Relaxed surfaces of Mo7CuCd2 (C2/m)

Miller indices refer to the conventional cell with roughly a = 4.5 Å, b = 3.1 Å, c = 46.3 Å, beta = 90.0°. A slab's termination, or an adsorbate's site, needn't be the most stable one. Unless it was free, the lattice is the bulk crystal's, which may come from another functional.

A (001) slab (4 Cd, 2 Cu and 14 Mo atoms), relaxed in r2SCAN:
20
Lattice="2.744 0 0 -0.9249 2.5835 0 0 0 57.7929" pbc="T T F"
Cd 0.11 1.854 7.343
Cd 1.806 0.661 10.222
Cu 0.143 1.831 12.451
Mo 1.97 0.545 14.519
Mo 0.136 1.836 16.696
Mo 1.97 0.545 18.914
Mo 0.135 1.837 21.136
Mo 1.969 0.546 23.351
Mo 0.134 1.838 25.569
Mo 1.968 0.546 27.787
Mo 0.133 1.838 30.006
Mo 1.967 0.547 32.224
Mo 0.132 1.839 34.442
Mo 1.966 0.548 36.657
Mo 0.131 1.84 38.879
Mo 1.965 0.549 41.097
Mo 0.131 1.84 43.274
Cu 1.958 0.554 45.341
Cd 0.295 1.724 47.571
Cd 1.991 0.531 50.45
